Relaxed structures from a DFT study of the reaction In(CH3)3(g) → In(CH3)2* + CH3* (dissociative adsorption) at the two atoms of one dimer (bare As and bare As) on clean GaAs(001)-β2(2×4)

They can include metastable forms and reference structures, such as a clean host or a free molecule. Learned potentials proposed many of the starting structures, and made any amorphous part.

A slab (As56C3Ga44H33In), relaxed in r2SCAN+rVV10 with the first 56 atoms held:
137
Lattice="15.9741 0 0 0 15.9741 0 0 0 27.5" pbc="T T F"
H 0.833 0 6
H 3.16 0 6
H 7.154 0 6
H 8.82 0 6
H 11.147 0 6
H 15.141 0 6
H 3.16 3.994 6
H 4.827 3.994 6
H 7.154 3.994 6
H 11.147 3.994 6
H 12.814 3.994 6
H 15.141 3.994 6
H 0.833 7.987 6
H 3.16 7.987 6
H 7.154 7.987 6
H 8.82 7.987 6
H 11.147 7.987 6
H 15.141 7.987 6
H 3.16 11.981 6
H 4.827 11.981 6
H 7.154 11.981 6
H 11.147 11.981 6
H 12.814 11.981 6
H 15.141 11.981 6
As 1.997 0 6.994
As 5.99 0 6.994
As 9.984 0 6.994
As 13.977 0 6.994
As 1.997 3.994 6.994
As 5.99 3.994 6.994
As 9.984 3.994 6.994
As 13.977 3.994 6.994
As 1.997 7.987 6.994
As 5.99 7.987 6.994
As 9.984 7.987 6.994
As 13.977 7.987 6.994
As 1.997 11.981 6.994
As 5.99 11.981 6.994
As 9.984 11.981 6.994
As 13.977 11.981 6.994
Ga 1.997 1.997 8.406
Ga 5.99 1.997 8.406
Ga 9.984 1.997 8.406
Ga 13.977 1.997 8.406
Ga 1.997 5.99 8.406
Ga 5.99 5.99 8.406
Ga 9.984 5.99 8.406
Ga 13.977 5.99 8.406
Ga 1.997 9.984 8.406
Ga 5.99 9.984 8.406
Ga 9.984 9.984 8.406
Ga 13.977 9.984 8.406
Ga 1.997 13.977 8.406
Ga 5.99 13.977 8.406
Ga 9.984 13.977 8.406
Ga 13.977 13.977 8.406
As 4.014 2.003 9.808
As 11.971 1.961 9.762
As 0.047 2.075 9.759
As 8.005 2.073 9.806
As 8.005 5.911 9.807
As 4.014 5.978 9.807
As 4.015 9.996 9.81
As 11.971 9.951 9.763
As 0.047 10.065 9.759
As 8.005 10.067 9.806
As 8.004 13.898 9.808
As 4.015 13.966 9.811
As 12.047 5.991 9.903
As 15.956 5.952 9.896
As 15.956 13.939 9.898
As 12.047 13.981 9.906
Ga 8.053 7.991 11.074
Ga 8.054 15.972 11.084
Ga 12.329 0.075 11.238
Ga 15.787 0.104 11.163
Ga 4.073 7.985 11.153
Ga 12.335 8.059 11.23
Ga 15.787 8.092 11.16
Ga 4.078 15.971 11.161
Ga 12.205 3.889 11.268
Ga 15.918 3.921 11.347
Ga 4.097 3.99 11.281
Ga 8.048 3.991 11.345
Ga 12.208 11.879 11.272
Ga 4.102 11.982 11.292
Ga 15.923 11.909 11.353
Ga 8.048 11.981 11.352
As 10.146 0.001 12.434
As 1.949 7.998 12.449
As 10.151 7.988 12.422
As 1.951 0.006 12.453
As 6.082 7.981 12.464
As 6.085 15.967 12.475
As 14.079 0.737 12.818
As 14.036 3.275 12.813
As 2.087 3.986 12.754
As 6.058 3.987 12.834
As 10.086 3.982 12.764
As 14.08 8.721 12.816
As 14.038 11.259 12.816
As 2.093 11.979 12.769
As 10.085 11.991 12.772
As 6.063 11.987 12.851
Ga 2.677 1.851 13.819
Ga 9.462 1.852 13.815
Ga 2.664 6.134 13.795
Ga 9.476 6.125 13.796
Ga 2.673 9.837 13.827
Ga 9.511 9.85 13.805
Ga 2.676 14.13 13.818
Ga 9.471 14.131 13.838
Ga 6.071 1.796 14.103
Ga 6.067 6.179 14.093
Ga 6.032 9.782 14.09
Ga 6.078 14.186 14.132
As 8.006 9.18 15.532
As 4.127 1.262 15.611
As 8.017 1.276 15.616
As 4.118 6.713 15.592
As 8.025 6.686 15.607
As 4.12 9.219 15.62
As 4.123 14.726 15.621
As 8.025 14.744 15.639
H 9.967 12.098 16.068
H 6.194 12.052 16.199
C 10.035 11.834 17.126
H 10.854 11.123 17.254
C 6.268 11.943 17.285
H 5.413 11.359 17.63
H 10.274 12.744 17.68
H 6.212 12.943 17.722
In 8.151 10.969 17.838
H 7.298 8.922 19.464
H 9.071 8.957 19.484
C 8.172 9.572 19.501
H 8.149 10.118 20.446

A slab (As56C3Ga44H33In), relaxed in r2SCAN+rVV10 with the first 56 atoms held:
137
Lattice="15.9741 0 0 0 15.9741 0 0 0 27.5" pbc="T T F"
H 0.833 0 6
H 3.16 0 6
H 7.154 0 6
H 8.82 0 6
H 11.147 0 6
H 15.141 0 6
H 3.16 3.994 6
H 4.827 3.994 6
H 7.154 3.994 6
H 11.147 3.994 6
H 12.814 3.994 6
H 15.141 3.994 6
H 0.833 7.987 6
H 3.16 7.987 6
H 7.154 7.987 6
H 8.82 7.987 6
H 11.147 7.987 6
H 15.141 7.987 6
H 3.16 11.981 6
H 4.827 11.981 6
H 7.154 11.981 6
H 11.147 11.981 6
H 12.814 11.981 6
H 15.141 11.981 6
As 1.997 0 6.994
As 5.99 0 6.994
As 9.984 0 6.994
As 13.977 0 6.994
As 1.997 3.994 6.994
As 5.99 3.994 6.994
As 9.984 3.994 6.994
As 13.977 3.994 6.994
As 1.997 7.987 6.994
As 5.99 7.987 6.994
As 9.984 7.987 6.994
As 13.977 7.987 6.994
As 1.997 11.981 6.994
As 5.99 11.981 6.994
As 9.984 11.981 6.994
As 13.977 11.981 6.994
Ga 1.997 1.997 8.406
Ga 5.99 1.997 8.406
Ga 9.984 1.997 8.406
Ga 13.977 1.997 8.406
Ga 1.997 5.99 8.406
Ga 5.99 5.99 8.406
Ga 9.984 5.99 8.406
Ga 13.977 5.99 8.406
Ga 1.997 9.984 8.406
Ga 5.99 9.984 8.406
Ga 9.984 9.984 8.406
Ga 13.977 9.984 8.406
Ga 1.997 13.977 8.406
Ga 5.99 13.977 8.406
Ga 9.984 13.977 8.406
Ga 13.977 13.977 8.406
As 4.014 2.003 9.808
As 11.972 1.962 9.761
As 0.047 2.074 9.759
As 8.005 2.074 9.806
As 8.005 5.913 9.809
As 4.014 5.978 9.808
As 4.015 9.995 9.81
As 11.971 9.951 9.763
As 0.047 10.064 9.759
As 8.004 10.066 9.805
As 8.004 13.898 9.808
As 4.015 13.966 9.81
As 12.047 5.991 9.904
As 15.956 5.951 9.896
As 15.956 13.938 9.897
As 12.047 13.979 9.906
Ga 8.055 -0.001 11.083
Ga 8.054 7.992 11.078
Ga 12.332 0.074 11.235
Ga 15.788 0.103 11.163
Ga 4.074 7.985 11.155
Ga 12.336 8.059 11.231
Ga 15.786 8.091 11.158
Ga 4.079 15.972 11.161
Ga 12.205 3.889 11.27
Ga 15.919 3.919 11.348
Ga 4.097 3.99 11.282
Ga 8.05 3.992 11.347
Ga 12.207 11.877 11.273
Ga 4.102 11.981 11.289
Ga 15.92 11.908 11.352
Ga 8.049 11.98 11.351
As 10.148 0.008 12.432
As 1.949 7.997 12.448
As 10.152 7.994 12.427
As 1.951 0.007 12.453
As 6.083 7.983 12.467
As 6.085 15.967 12.475
As 14.08 0.734 12.817
As 14.037 3.272 12.813
As 2.089 3.985 12.757
As 6.057 3.987 12.836
As 10.087 3.985 12.766
As 14.08 8.719 12.816
As 14.038 11.257 12.817
As 2.091 11.978 12.764
As 6.063 11.986 12.849
As 10.084 11.991 12.771
Ga 2.68 1.849 13.823
Ga 9.461 1.857 13.818
Ga 2.665 6.135 13.798
Ga 9.475 6.13 13.796
Ga 2.671 9.838 13.824
Ga 9.506 9.855 13.816
Ga 2.674 14.127 13.812
Ga 9.473 14.135 13.829
Ga 6.071 1.794 14.105
Ga 6.065 6.179 14.095
Ga 6.032 9.784 14.093
Ga 6.08 14.182 14.128
As 8.002 9.18 15.543
As 4.129 1.252 15.615
As 8.018 1.273 15.618
As 4.117 6.721 15.595
As 8.024 6.684 15.608
As 4.116 9.231 15.619
As 4.122 14.716 15.615
As 8.029 14.74 15.633
H 10.012 12.179 16.073
H 6.275 12.101 16.304
H 10.909 11.012 17.065
C 10.139 11.787 17.084
C 6.366 11.951 17.384
H 5.521 11.35 17.721
H 10.491 12.605 17.717
In 8.263 10.97 17.866
H 6.312 12.933 17.859
H 9.121 8.826 19.366
C 8.362 9.59 19.54
H 7.401 9.102 19.705
H 8.631 10.131 20.449

A slab (As56C3Ga44H33In), relaxed in r2SCAN+rVV10 with the first 56 atoms held:
137
Lattice="15.9741 0 0 0 15.9741 0 0 0 27.5" pbc="T T F"
H 0.833 0 6
H 3.16 0 6
H 7.154 0 6
H 8.82 0 6
H 11.147 0 6
H 15.141 0 6
H 3.16 3.994 6
H 4.827 3.994 6
H 7.154 3.994 6
H 11.147 3.994 6
H 12.814 3.994 6
H 15.141 3.994 6
H 0.833 7.987 6
H 3.16 7.987 6
H 7.154 7.987 6
H 8.82 7.987 6
H 11.147 7.987 6
H 15.141 7.987 6
H 3.16 11.981 6
H 4.827 11.981 6
H 7.154 11.981 6
H 11.147 11.981 6
H 12.814 11.981 6
H 15.141 11.981 6
As 1.997 0 6.994
As 5.99 0 6.994
As 9.984 0 6.994
As 13.977 0 6.994
As 1.997 3.994 6.994
As 5.99 3.994 6.994
As 9.984 3.994 6.994
As 13.977 3.994 6.994
As 1.997 7.987 6.994
As 5.99 7.987 6.994
As 9.984 7.987 6.994
As 13.977 7.987 6.994
As 1.997 11.981 6.994
As 5.99 11.981 6.994
As 9.984 11.981 6.994
As 13.977 11.981 6.994
Ga 1.997 1.997 8.406
Ga 5.99 1.997 8.406
Ga 9.984 1.997 8.406
Ga 13.977 1.997 8.406
Ga 1.997 5.99 8.406
Ga 5.99 5.99 8.406
Ga 9.984 5.99 8.406
Ga 13.977 5.99 8.406
Ga 1.997 9.984 8.406
Ga 5.99 9.984 8.406
Ga 9.984 9.984 8.406
Ga 13.977 9.984 8.406
Ga 1.997 13.977 8.406
Ga 5.99 13.977 8.406
Ga 9.984 13.977 8.406
Ga 13.977 13.977 8.406
As 4.014 2.005 9.808
As 11.972 1.96 9.761
As 0.047 2.077 9.759
As 8.005 2.074 9.806
As 8.005 5.906 9.808
As 4.015 5.978 9.812
As 4.013 9.996 9.805
As 11.972 9.951 9.76
As 0.046 10.062 9.758
As 8.005 10.063 9.805
As 8.004 13.898 9.808
As 4.015 13.97 9.811
As 12.046 5.991 9.907
As 15.956 5.95 9.898
As 15.956 13.94 9.896
As 12.046 13.979 9.907
Ga 8.052 -0.001 11.083
Ga 8.051 7.984 11.073
Ga 4.078 0.002 11.163
Ga 12.331 0.073 11.237
Ga 15.789 0.106 11.163
Ga 4.07 7.99 11.152
Ga 12.336 8.063 11.23
Ga 15.787 8.091 11.161
Ga 12.212 3.885 11.268
Ga 4.1 3.989 11.289
Ga 12.203 11.876 11.272
Ga 15.919 11.909 11.346
Ga 4.099 11.981 11.284
Ga 8.049 11.979 11.347
Ga 15.926 3.92 11.354
Ga 8.045 3.988 11.351
As 10.146 0.003 12.43
As 10.149 7.998 12.422
As 1.951 0.016 12.454
As 6.086 0.006 12.478
As 1.948 7.998 12.451
As 6.08 7.994 12.461
As 14.08 0.734 12.818
As 14.04 3.272 12.815
As 2.095 3.987 12.771
As 6.06 3.98 12.848
As 10.088 3.959 12.77
As 14.08 8.723 12.817
As 14.038 11.26 12.813
As 2.087 11.978 12.754
As 6.061 11.98 12.839
As 10.083 11.969 12.772
Ga 2.688 1.848 13.839
Ga 9.46 1.833 13.843
Ga 2.668 6.142 13.809
Ga 9.516 6.113 13.773
Ga 2.676 9.844 13.816
Ga 9.461 9.838 13.822
Ga 2.667 14.124 13.799
Ga 9.469 14.116 13.804
Ga 6.075 1.786 14.139
Ga 6.03 6.186 14.077
Ga 6.069 9.786 14.101
Ga 6.072 14.174 14.102
As 8.014 6.753 15.512
As 4.132 1.231 15.637
As 8.024 1.226 15.645
As 4.119 6.745 15.61
As 8.017 9.248 15.627
As 4.127 9.251 15.607
As 4.119 14.695 15.597
As 8.025 14.691 15.612
H 6.099 3.965 16.14
C 6.024 4.009 17.231
H 9.887 4.083 17.375
H 5.016 4.334 17.491
H 6.185 2.999 17.614
In 7.544 5.375 18.043
C 9.54 4.542 18.303
H 6.06 7.655 18.48
H 10.256 5.306 18.606
H 9.518 3.765 19.07
C 6.857 7.177 19.053
H 7.67 7.891 19.185
H 6.458 6.923 20.037
